Relaxed structures from a DFT study of Cl substituting for Ni at the coincidence interface of NiAl(110) with Ta-terminated WC-type TaN(0001)

They can include metastable forms and reference structures, such as a clean host or a free molecule. Learned potentials proposed many of the starting structures, and made any amorphous part.

A slab (Al78ClN60Ni77Ta80), relaxed in r2SCAN with the first 66 atoms held:
296
Lattice="-8.5906 8.0993 0 -5.7271 -12.149 0 0 0 34.22" pbc="T T F"
N -5.776 -12.077 13.678
N -7.926 -10.06 13.691
N -5.057 -9.253 13.666
N -7.192 -7.238 13.715
N -4.347 -6.405 13.658
N -9.377 -5.212 13.719
N -6.496 -4.389 13.7
N -3.619 -3.574 13.664
N -11.529 -3.186 13.681
N -8.662 -2.391 13.712
N -5.774 -1.571 13.706
N -2.891 -0.736 13.701
N -10.801 -0.348 13.687
N -7.946 0.446 13.712
N -5.075 1.257 13.721
N -10.095 2.502 13.665
N -7.24 3.281 13.685
N -4.354 4.089 13.689
N -9.35 5.323 13.689
N -6.504 6.116 13.692
Ta -6.258 -10.439 15.127
Ta -10.57 -6.49 15.116
Ta -4.807 -4.744 15.087
Ta -12.706 -4.4 15.136
Ta -1.972 -3.976 15.134
Ta -4.045 -1.955 15.143
Ta -12.017 -1.556 15.139
Ta -1.183 -1.141 15.142
Ta -11.3 1.288 15.13
Ta -8.502 2.066 15.136
Ta -8.389 -8.433 15.154
Ta -5.473 -7.631 15.151
Ta -7.681 -5.612 15.211
Ta -9.924 -3.611 15.167
Ta -6.971 -2.798 15.161
Ta -9.159 -0.771 15.153
Ta -6.274 0.002 15.209
Ta -3.388 0.92 15.209
Ta -5.632 2.887 15.154
Ta -7.689 4.861 15.161
Ni -6.776 -7.657 17.292
Ni -6.16 -3.87 17.343
Ni -3.618 -3.742 17.341
Ni -8.66 -3.427 17.311
Ni -9.226 4.608 17.335
Al -5 -9.488 17.447
Ni -9.249 -7.402 17.401
Al -4.876 -5.99 17.439
Ni -12.14 -3.371 17.392
Ni -11.786 0.283 17.415
Ni -0.622 0.339 17.368
Ni -8.971 0.642 17.386
Ni -6.026 4.74 17.429
Al -7.783 -9.829 17.483
Al -10.506 -5.218 17.467
Al -10.401 -1.681 17.462
Al -2.237 -1.731 17.526
Al -7.613 -1.33 17.498
Al -10.517 2.52 17.458
Al -7.501 2.811 17.491
Al -7.726 6.531 17.461
Al -5.051 -1.598 17.575
Ni -3.52 0.257 17.595
Ni -6.215 0.777 17.558
Al -4.656 2.576 17.6
Al -7.745 -5.571 17.841
Ta -6.258 -10.475 6.503
Ta -8.406 -8.45 6.508
Ta -5.543 -7.64 6.502
Ta -10.552 -6.427 6.507
Ta -7.69 -5.615 6.508
Ta -4.827 -4.804 6.501
Ta -12.7 -4.401 6.503
Ta -1.962 -3.995 6.5
Ta -9.836 -3.592 6.508
Ta -6.974 -2.78 6.509
Ta -4.111 -1.969 6.505
Ta -11.984 -1.566 6.502
Ta -1.247 -1.16 6.503
Ta -9.12 -0.757 6.507
Ta -6.257 0.053 6.511
Ta -3.395 0.864 6.509
Ta -11.268 1.269 6.5
Ta -8.404 2.077 6.505
Ta -5.541 2.887 6.509
Ta -7.688 4.913 6.504
N -5.781 -12.094 7.971
N -7.931 -10.069 7.976
N -5.066 -9.259 7.97
N -7.215 -7.234 7.976
N -4.35 -6.424 7.968
N -12.223 -6.021 7.973
N -9.361 -5.211 7.978
N -6.5 -4.399 7.976
N -3.634 -3.587 7.97
N -11.507 -3.186 7.972
N -8.645 -2.376 7.978
N -5.783 -1.565 7.979
N -2.918 -0.753 7.975
N -10.791 -0.351 7.971
N -7.928 0.458 7.977
N -5.066 1.268 7.98
N -10.075 2.485 7.969
N -7.212 3.293 7.975
N -4.35 4.103 7.977
N -9.36 5.32 7.97
Ta -6.262 -10.47 9.376
Ta -8.41 -8.447 9.384
Ta -5.546 -7.635 9.376
Ta -10.557 -6.425 9.383
Ta -7.694 -5.612 9.387
Ta -4.831 -4.8 9.373
Ta -12.704 -4.398 9.377
Ta -1.965 -3.99 9.372
Ta -9.841 -3.589 9.384
Ta -6.978 -2.778 9.386
Ta -4.114 -1.965 9.38
Ta -11.988 -1.563 9.375
Ta -1.25 -1.156 9.377
Ta -9.125 -0.754 9.383
Ta -6.262 0.056 9.389
Ta -3.398 0.868 9.386
Ta -11.272 1.273 9.372
Ta -8.409 2.08 9.379
Ta -5.546 2.889 9.385
Ta -7.693 4.916 9.378
N -5.781 -12.09 10.82
N -7.933 -10.067 10.829
N -5.067 -9.255 10.819
N -7.217 -7.228 10.833
N -4.351 -6.42 10.815
N -9.36 -5.211 10.836
N -6.505 -4.399 10.831
N -3.634 -3.581 10.818
N -11.509 -3.185 10.825
N -8.648 -2.376 10.834
N -5.784 -1.563 10.836
N -2.918 -0.748 10.831
N -10.793 -0.349 10.822
N -7.93 0.457 10.833
N -5.067 1.267 10.839
N -10.078 2.487 10.818
N -7.216 3.291 10.829
N -4.353 4.099 10.831
N -9.36 5.324 10.822
N -6.499 6.127 10.825
Ta -4.83 -4.795 12.249
Ta -6.259 -10.466 12.259
Ta -8.408 -8.447 12.273
Ta -5.544 -7.629 12.261
Ta -10.557 -6.429 12.267
Ta -7.694 -5.613 12.292
Ta -12.704 -4.401 12.261
Ta -1.963 -3.984 12.253
Ta -9.843 -3.593 12.277
Ta -6.981 -2.778 12.279
Ta -4.11 -1.957 12.27
Ta -11.988 -1.561 12.26
Ta -1.246 -1.15 12.266
Ta -9.127 -0.759 12.274
Ta -6.261 0.051 12.289
Ta -3.397 0.869 12.286
Ta -11.273 1.277 12.254
Ta -8.413 2.075 12.266
Ta -5.548 2.88 12.277
Ta -7.694 4.914 12.266
Ni -3.435 -5.672 19.425
Ni -11.951 -5.508 19.448
Al -13.47 -3.557 19.444
Ni -11.992 -1.538 19.422
Ni -6.355 -9.675 19.489
Al -4.868 -7.683 19.482
Al -10.543 -7.563 19.535
Al -4.858 -3.612 19.5
Al -2.031 -3.605 19.459
Al -10.514 -3.488 19.488
Ni -9.023 -1.5 19.516
Al -2.013 0.428 19.517
Al -10.496 0.48 19.462
Al -7.667 0.563 19.534
Ni -9.086 2.555 19.454
Al -7.677 4.614 19.458
Ni -9.191 6.552 19.456
Al -7.746 -7.634 19.554
Ni -9.195 -5.552 19.648
Ni -6.205 -5.631 19.61
Al -7.637 -3.531 19.555
Ni -3.515 -1.568 19.594
Ni -6.281 -1.498 19.629
Al -4.863 0.507 19.602
Ni -3.386 2.487 19.602
Ni -6.214 2.584 19.567
Al -4.845 -9.631 21.49
Ni -6.263 -7.591 21.541
Ni -9.122 -3.569 21.55
Ni -12.016 -3.533 21.472
Ni -3.419 -3.53 21.52
Al -10.548 -1.535 21.509
Al -1.986 -1.536 21.542
Ni -11.97 0.468 21.48
Ni -9.122 0.495 21.544
Ni -0.55 0.483 21.512
Al -10.565 2.518 21.486
Al -7.716 2.535 21.539
Ni -6.277 4.527 21.522
Ni -9.146 4.552 21.456
Al -7.707 6.574 21.483
Al -7.693 -9.63 21.572
Ni -9.143 -7.58 21.58
Al -10.611 -5.563 21.572
Al -7.69 -5.579 21.58
Al -4.789 -5.596 21.558
Ni -6.245 -3.577 21.581
Al -7.696 -1.532 21.611
Al -4.865 -1.523 21.631
Ni -6.285 0.518 21.611
Ni -3.415 0.487 21.599
Al -4.831 2.525 21.594
Al -4.815 -7.595 23.544
Al -10.59 -3.555 23.533
Al -13.429 -3.549 23.529
Al -1.961 -3.547 23.523
Ni -12.012 -1.528 23.533
Al -10.57 0.488 23.541
Al -7.726 4.544 23.524
Ni -9.116 6.584 23.538
Ni -6.252 -9.621 23.558
Al -7.686 -7.597 23.573
Ni -12.028 -5.585 23.558
Ni -9.146 -5.582 23.587
Ni -6.247 -5.573 23.591
Ni -3.375 -5.569 23.562
Al -7.702 -3.555 23.589
Al -4.818 -3.548 23.59
Ni -9.135 -1.54 23.61
Ni -3.409 -1.511 23.626
Al -7.715 0.484 23.604
Al -4.844 0.499 23.621
Al -1.961 0.507 23.568
Ni -9.153 2.508 23.558
Ni -6.294 2.51 23.593
Ni -3.396 2.532 23.595
Al -4.858 4.546 23.567
Ni -6.273 -1.535 23.691
Ni -9.179 -3.549 25.548
Ni -9.136 4.547 25.549
Ni -6.302 4.55 25.54
Ni -6.255 -11.634 25.571
Al -7.683 -9.607 25.591
Al -4.842 -9.608 25.574
Ni -9.138 -7.593 25.562
Ni -6.245 -7.568 25.57
Al -10.593 -5.58 25.579
Al -7.71 -5.57 25.601
Al -4.808 -5.564 25.593
Ni -6.26 -3.557 25.593
Ni -12.021 -3.547 25.556
Ni -3.359 -3.525 25.559
Al -10.616 -1.535 25.55
Al -1.92 -1.517 25.556
Ni -11.985 0.501 25.572
Ni -9.16 0.469 25.594
Ni -6.282 0.521 25.645
Ni -3.378 0.488 25.596
Al -10.559 2.523 25.584
Al -7.728 2.523 25.582
Al -4.832 2.532 25.597
Al -7.707 6.572 25.572
Al -7.68 -1.536 25.72
Al -4.864 -1.517 25.728
Ni -6.25 -9.597 27.505
Ni -12.029 -5.584 27.497
Ni -9.193 -5.596 27.494
Ni -3.366 -5.58 27.509
Ni -6.256 -5.494 27.509
Ni -12.027 -1.518 27.5
Ni -9.3 -1.546 27.469
Ni -3.233 -1.525 27.473
Ni -9.136 2.507 27.509
Ni -6.289 2.528 27.455
Ni -3.379 2.539 27.502
Ni -9.104 6.578 27.505
Al -7.785 -3.569 27.621
Al -4.759 -3.553 27.625
Al -7.691 -7.566 27.675
Al -4.845 -7.564 27.691
Al -10.611 -3.573 27.707
Al -1.931 -3.564 27.713
Al -13.43 -3.542 27.696
Al -10.587 0.5 27.732
Al -7.742 0.468 27.699
Al -4.789 0.5 27.693
Al -1.939 0.528 27.723
Al -7.705 4.536 27.686
Al -4.858 4.534 27.671
Cl -6.256 -0.147 29.433
